Relaxed structures: Pnma GeSe(100) on P63/m Ba4Ta2O9(0001)

7 cells of GeSe(100) on 4 of Ba4Ta2O9(0001), with [011] along [11-20]; the film is strained by +5.0% and +0.4% in the plane and −1.1% along its normal. The learned potential PET-MAD placed the film on the substrate, for up to three pairs of terminations. DFT then relaxed up to 6 Å on each side of the interface, with the rest of the substrate held and the rest of the film rigid, and the same atoms of each slab alone.

The interface (48 Ba, 70 Ge, 108 O, 70 Se and 24 Ta atoms), relaxed in r2SCAN+rVV10:
320
Lattice="6.0695 0 0 0 21.0252 0 0 0 64.8" pbc="T T F"
Ba 0.036 10.47 6.821
Ba 0.036 20.983 6.821
O 2.014 10.033 8.137
O 2.014 20.545 8.137
O 5.711 1.758 8.305
O 2.607 7.179 8.332
O 4.799 9.132 8.299
O 5.711 12.27 8.305
O 2.607 17.692 8.332
O 4.799 19.645 8.299
O 1.551 4.026 8.356
O 4.758 4.54 8.387
O 1.551 14.538 8.356
O 4.758 15.053 8.387
Ba 0.042 6.808 8.651
Ba 0.042 17.32 8.651
Ba 3.032 1.915 8.779
Ba 3.032 12.427 8.779
Ta 3.088 8.76 9.14
Ta 3.088 19.273 9.14
Ta 6.051 3.471 9.162
Ta 6.051 13.984 9.162
Ba 3.043 5.264 10.479
Ba 3.043 15.777 10.479
O 0.258 5 10.641
O 4.215 7.766 10.635
O 1.602 8.309 10.605
O 3.35 10.291 10.639
O 0.258 15.513 10.641
O 4.215 18.278 10.635
O 1.602 18.821 10.605
O 3.35 20.804 10.639
Ba 6.066 0.001 10.736
O 1.175 2.469 10.669
O 4.607 2.931 10.682
Ba 6.066 10.513 10.736
O 1.175 12.982 10.669
O 4.607 13.444 10.682
Ta 0 3.504 12.132
Ta 3.035 8.761 12.132
Ta 0 14.017 12.132
Ta 3.035 19.273 12.132
Ba 3.035 1.752 12.579
Ba 0 7.008 12.579
Ba 3.035 12.265 12.579
Ba 0 17.521 12.579
O 5.654 1.862 12.976
O 1.63 3.966 12.976
O 4.855 4.685 12.976
O 2.619 7.118 12.976
O 4.665 9.222 12.976
O 1.82 9.941 12.976
O 5.654 12.374 12.976
O 1.63 14.478 12.976
O 4.855 15.198 12.976
O 2.619 17.631 12.976
O 4.665 19.734 12.976
O 1.82 20.454 12.976
Ba 0 0 14.75
Ba 3.035 5.256 14.75
Ba 0 10.513 14.75
Ba 3.035 15.769 14.75
O 4.249 0.571 16.524
O 1.405 1.291 16.524
O 3.45 3.394 16.524
O 1.214 5.827 16.524
O 4.439 6.547 16.524
O 0.415 8.651 16.524
O 4.249 11.084 16.524
O 1.405 11.803 16.524
O 3.45 13.907 16.524
O 1.214 16.34 16.524
O 4.439 17.06 16.524
O 0.415 19.163 16.524
Ba 0 3.504 16.921
Ba 3.035 8.761 16.921
Ba 0 14.017 16.921
Ba 3.035 19.273 16.921
Ta 3.035 1.752 17.369
Ta 0 7.008 17.369
Ta 3.035 12.265 17.369
Ta 0 17.521 17.369
Ba 0 0 18.855
O 2.745 0.235 18.855
O 4.494 2.26 18.855
O 1.866 2.762 18.855
Ba 3.035 5.256 18.855
O 5.779 5.491 18.855
O 1.459 7.516 18.855
O 4.9 8.018 18.855
Ba 0 10.513 18.855
O 2.745 10.747 18.855
O 4.494 12.772 18.855
O 1.866 13.275 18.855
Ba 3.035 15.769 18.855
O 5.779 16.004 18.855
O 1.459 18.029 18.855
O 4.9 18.531 18.855
Ta 3.035 1.752 20.34
Ta 0 7.008 20.34
Ta 3.035 12.265 20.34
Ta 0 17.521 20.34
Ba 0 3.504 20.788
Ba 3.035 8.761 20.788
Ba 0 14.017 20.788
Ba 3.035 19.273 20.788
O 4.249 0.571 21.185
O 1.405 1.291 21.185
O 3.45 3.394 21.185
O 1.214 5.827 21.185
O 4.439 6.547 21.185
O 0.415 8.651 21.185
O 4.249 11.084 21.185
O 1.405 11.803 21.185
O 3.45 13.907 21.185
O 1.214 16.34 21.185
O 4.439 17.06 21.185
O 0.415 19.163 21.185
Ba 0 0 22.959
Ba 3.035 5.256 22.959
Ba 0 10.513 22.959
Ba 3.035 15.769 22.959
O 5.654 1.862 24.733
O 1.63 3.966 24.733
O 4.855 4.685 24.733
O 2.619 7.118 24.733
O 4.665 9.222 24.733
O 1.82 9.941 24.733
O 5.654 12.374 24.733
O 1.63 14.478 24.733
O 4.855 15.198 24.733
O 2.619 17.631 24.733
O 4.665 19.734 24.733
O 1.82 20.454 24.733
Ba 3.035 1.752 25.13
Ba 0 7.008 25.13
Ba 3.035 12.265 25.13
Ba 0 17.521 25.13
Ta 0.002 3.506 25.586
Ta 3.035 8.764 25.567
Ta 0 14.015 25.587
Ta 3.034 19.276 25.566
Ba 3.041 5.266 26.959
O 4.219 7.742 27.044
O 1.584 8.205 27.029
Ba 3.018 15.773 26.962
O 1.558 18.727 27.02
O 1.179 2.479 27.075
O 4.652 3.04 27.123
O 0.339 5.024 27.052
O 3.304 10.261 27.068
O 1.16 13.008 27.074
O 4.622 13.562 27.107
O 0.307 15.545 27.068
O 4.194 18.254 27.054
O 3.294 20.776 27.061
Ba 0.005 0.007 27.188
Ba 0.008 10.518 27.206
Ta 2.993 19.265 28.548
Ta 0.084 3.493 28.569
Ta 3.041 8.738 28.555
Ta 0.027 14.013 28.575
Ba 0.034 7.193 28.937
Ba 6.04 17.703 28.931
Ba 3.091 1.554 29.045
Ba 3.058 12.078 29.04
O 1.736 9.804 29.344
O 1.694 20.343 29.317
O 1.808 3.857 29.363
O 2.691 7.022 29.381
O 4.604 9.287 29.382
O 5.619 12.439 29.405
O 1.743 14.372 29.382
O 2.619 17.559 29.384
O 4.55 19.812 29.396
O 5.641 1.962 29.463
O 5.129 4.823 29.517
O 5.034 15.305 29.545
Ba 3.174 5.171 30.834
Ba 3.034 15.733 30.858
Ge 5.434 0.776 33.375
Ge 2.854 18.819 33.448
Ge 1.174 9.8 33.452
Se 2.86 0.373 33.619
Ge 4.586 6.875 33.619
Ge 3.869 12.748 33.602
Ge 0.365 15.787 33.627
Se 5.38 3.405 33.703
Ge 1.845 3.764 33.65
Se 4.639 9.433 33.731
Se 1.271 12.41 33.71
Se 0.294 18.389 33.688
Se 1.968 6.406 33.827
Se 3.948 15.338 34.014
Se 5.902 0.391 35.874
Se 3.326 18.467 35.937
Se 2.367 3.351 36.036
Se 5.009 6.413 36.03
Se 1.612 9.434 35.955
Se 4.306 12.351 36.027
Se 0.836 15.4 36.049
Ge 2.384 0.726 36.112
Ge 4.939 3.784 36.181
Ge 4.202 9.762 36.208
Ge 0.819 12.763 36.182
Ge 5.887 18.845 36.151
Ge 1.514 6.865 36.286
Ge 3.333 15.917 36.436
Ge 4.547 1.606 38.912
Ge 1.079 4.61 38.912
Ge 3.68 7.613 38.912
Ge 0.212 10.617 38.912
Ge 2.813 13.62 38.912
Ge 5.414 16.624 38.912
Ge 1.946 19.628 38.912
Se 1.034 2.029 39.187
Se 3.635 5.033 39.187
Se 0.167 8.036 39.187
Se 2.768 11.04 39.187
Se 5.369 14.043 39.187
Se 1.901 17.047 39.187
Se 4.502 20.051 39.187
Se 4.068 2.031 41.38
Se 0.6 5.035 41.38
Se 3.201 8.039 41.38
Se 5.802 11.042 41.38
Se 2.334 14.046 41.38
Se 4.935 17.049 41.38
Se 1.467 20.053 41.38
Ge 1.516 1.61 41.656
Ge 4.117 4.613 41.656
Ge 0.649 7.617 41.656
Ge 3.25 10.621 41.656
Ge 5.851 13.624 41.656
Ge 2.383 16.628 41.656
Ge 4.984 19.631 41.656
Ge 5.452 0.858 44.3
Ge 1.983 3.861 44.3
Ge 4.585 6.865 44.3
Ge 1.116 9.868 44.3
Ge 3.717 12.872 44.3
Ge 0.249 15.876 44.3
Ge 2.85 18.879 44.3
Se 2.894 0.431 44.583
Se 5.495 3.434 44.583
Se 2.027 6.438 44.583
Se 4.628 9.441 44.583
Se 1.16 12.445 44.583
Se 3.761 15.449 44.583
Se 0.293 18.452 44.583
Se 5.93 0.431 46.766
Se 2.462 3.434 46.766
Se 5.063 6.438 46.766
Se 1.595 9.442 46.766
Se 4.196 12.445 46.766
Se 0.728 15.449 46.766
Se 3.329 18.452 46.766
Ge 2.416 0.855 47.05
Ge 5.017 3.858 47.05
Ge 1.549 6.862 47.05
Ge 4.15 9.866 47.05
Ge 0.681 12.869 47.05
Ge 3.283 15.873 47.05
Ge 5.884 18.876 47.05
Ge 4.547 1.606 49.693
Ge 1.079 4.61 49.693
Ge 3.68 7.613 49.693
Ge 0.212 10.617 49.693
Ge 2.813 13.62 49.693
Ge 5.414 16.624 49.693
Ge 1.946 19.628 49.693
Se 1.034 2.029 49.968
Se 3.635 5.033 49.968
Se 0.167 8.036 49.968
Se 2.768 11.04 49.968
Se 5.369 14.043 49.968
Se 1.901 17.047 49.968
Se 4.502 20.051 49.968
Se 4.068 2.031 52.16
Se 0.6 5.035 52.16
Se 3.201 8.039 52.16
Se 5.802 11.042 52.16
Se 2.334 14.046 52.16
Se 4.935 17.049 52.16
Se 1.467 20.053 52.16
Ge 1.516 1.61 52.437
Ge 4.117 4.613 52.437
Ge 0.649 7.617 52.437
Ge 3.25 10.621 52.437
Ge 5.851 13.624 52.437
Ge 2.383 16.628 52.437
Ge 4.984 19.631 52.437
Ge 5.47 0.844 55.219
Ge 2.002 3.847 55.219
Ge 4.603 6.851 55.219
Ge 1.135 9.854 55.219
Ge 3.736 12.858 55.219
Ge 0.268 15.862 55.219
Ge 2.869 18.865 55.219
Se 2.902 0.435 55.436
Se 5.503 3.439 55.436
Se 2.035 6.442 55.436
Se 4.636 9.446 55.436
Se 1.168 12.449 55.436
Se 3.769 15.453 55.436
Se 0.301 18.457 55.436
Se 5.946 0.426 57.667
Se 2.478 3.43 57.667
Se 5.079 6.433 57.667
Se 1.611 9.437 57.667
Se 4.212 12.441 57.667
Se 0.744 15.444 57.667
Se 3.345 18.448 57.667
Ge 2.451 0.828 57.877
Ge 5.053 3.831 57.877
Ge 1.584 6.835 57.877
Ge 4.186 9.838 57.877
Ge 0.717 12.842 57.877
Ge 3.319 15.846 57.877
Ge 5.92 18.849 57.877

The strained slab of Pnma GeSe(100) alone (70 Ge and 70 Se atoms), relaxed in r2SCAN+rVV10:
140
Lattice="6.0695 0 0 0 21.0252 0 0 0 38.4" pbc="T T F"
Ge 5.481 0.802 7.035
Ge 2.012 3.805 7.036
Ge 4.612 6.81 7.036
Ge 1.145 9.812 7.035
Ge 3.745 12.816 7.035
Ge 0.278 15.819 7.034
Ge 2.88 18.823 7.034
Se 2.91 0.4 7.225
Se 5.511 3.405 7.226
Se 2.042 6.408 7.225
Se 4.644 9.412 7.225
Se 1.175 12.415 7.225
Se 3.777 15.419 7.225
Se 0.309 18.423 7.225
Se 5.939 0.407 9.477
Se 2.471 3.41 9.478
Se 5.072 6.414 9.477
Se 1.603 9.417 9.478
Se 4.204 12.421 9.477
Se 0.736 15.425 9.477
Se 3.338 18.428 9.476
Ge 2.438 0.808 9.687
Ge 5.04 3.812 9.688
Ge 1.571 6.815 9.687
Ge 4.172 9.819 9.687
Ge 0.703 12.823 9.686
Ge 3.305 15.826 9.687
Ge 5.907 18.83 9.686
Ge 4.567 1.609 12.438
Ge 1.099 4.612 12.438
Ge 3.7 7.616 12.438
Ge 0.232 10.62 12.438
Ge 2.833 13.623 12.438
Ge 5.434 16.627 12.438
Ge 1.966 19.63 12.438
Se 1.054 2.032 12.714
Se 3.655 5.035 12.714
Se 0.187 8.039 12.714
Se 2.788 11.043 12.714
Se 5.389 14.046 12.714
Se 1.921 17.05 12.714
Se 4.522 20.053 12.714
Se 4.088 2.034 14.906
Se 0.62 5.038 14.906
Se 3.221 8.041 14.906
Se 5.822 11.045 14.906
Se 2.354 14.048 14.906
Se 4.955 17.052 14.906
Se 1.487 20.056 14.906
Ge 1.536 1.612 15.183
Ge 4.137 4.616 15.183
Ge 0.669 7.62 15.183
Ge 3.27 10.623 15.183
Ge 5.871 13.627 15.183
Ge 2.403 16.631 15.183
Ge 5.004 19.634 15.183
Ge 5.472 0.86 17.827
Ge 2.003 3.864 17.827
Ge 4.604 6.868 17.827
Ge 1.136 9.871 17.827
Ge 3.737 12.875 17.827
Ge 0.269 15.878 17.827
Ge 2.87 18.882 17.827
Se 2.914 0.433 18.109
Se 5.516 3.437 18.109
Se 2.047 6.441 18.109
Se 4.648 9.444 18.109
Se 1.18 12.448 18.109
Se 3.781 15.451 18.109
Se 0.313 18.455 18.109
Se 5.95 0.433 20.293
Se 2.482 3.437 20.293
Se 5.083 6.441 20.293
Se 1.615 9.444 20.293
Se 4.216 12.448 20.293
Se 0.748 15.451 20.293
Se 3.349 18.455 20.293
Ge 2.436 0.857 20.576
Ge 5.037 3.861 20.576
Ge 1.569 6.865 20.576
Ge 4.17 9.868 20.576
Ge 0.702 12.872 20.576
Ge 3.303 15.875 20.576
Ge 5.904 18.879 20.576
Ge 4.567 1.609 23.22
Ge 1.099 4.612 23.22
Ge 3.7 7.616 23.22
Ge 0.232 10.62 23.22
Ge 2.833 13.623 23.22
Ge 5.434 16.627 23.22
Ge 1.966 19.63 23.22
Se 1.054 2.032 23.495
Se 3.655 5.035 23.495
Se 0.187 8.039 23.495
Se 2.788 11.043 23.495
Se 5.389 14.046 23.495
Se 1.921 17.05 23.495
Se 4.522 20.053 23.495
Se 4.088 2.034 25.687
Se 0.62 5.038 25.687
Se 3.221 8.041 25.687
Se 5.822 11.045 25.687
Se 2.354 14.048 25.687
Se 4.955 17.052 25.687
Se 1.487 20.056 25.687
Ge 1.536 1.612 25.964
Ge 4.137 4.616 25.964
Ge 0.669 7.62 25.964
Ge 3.27 10.623 25.964
Ge 5.871 13.627 25.964
Ge 2.403 16.631 25.964
Ge 5.004 19.634 25.964
Ge 5.49 0.846 28.745
Ge 2.022 3.85 28.745
Ge 4.623 6.854 28.745
Ge 1.155 9.857 28.745
Ge 3.756 12.861 28.745
Ge 0.288 15.864 28.745
Ge 2.889 18.868 28.745
Se 2.922 0.438 28.962
Se 5.523 3.441 28.962
Se 2.055 6.445 28.962
Se 4.656 9.448 28.962
Se 1.188 12.452 28.962
Se 3.789 15.456 28.962
Se 0.321 18.459 28.962
Se 5.966 0.429 31.194
Se 2.498 3.432 31.194
Se 5.099 6.436 31.194
Se 1.631 9.44 31.194
Se 4.232 12.443 31.194
Se 0.764 15.447 31.194
Se 3.365 18.45 31.194
Ge 2.471 0.83 31.403
Ge 5.073 3.834 31.403
Ge 1.604 6.838 31.403
Ge 4.206 9.841 31.403
Ge 0.737 12.845 31.403
Ge 3.339 15.848 31.403
Ge 5.94 18.852 31.403
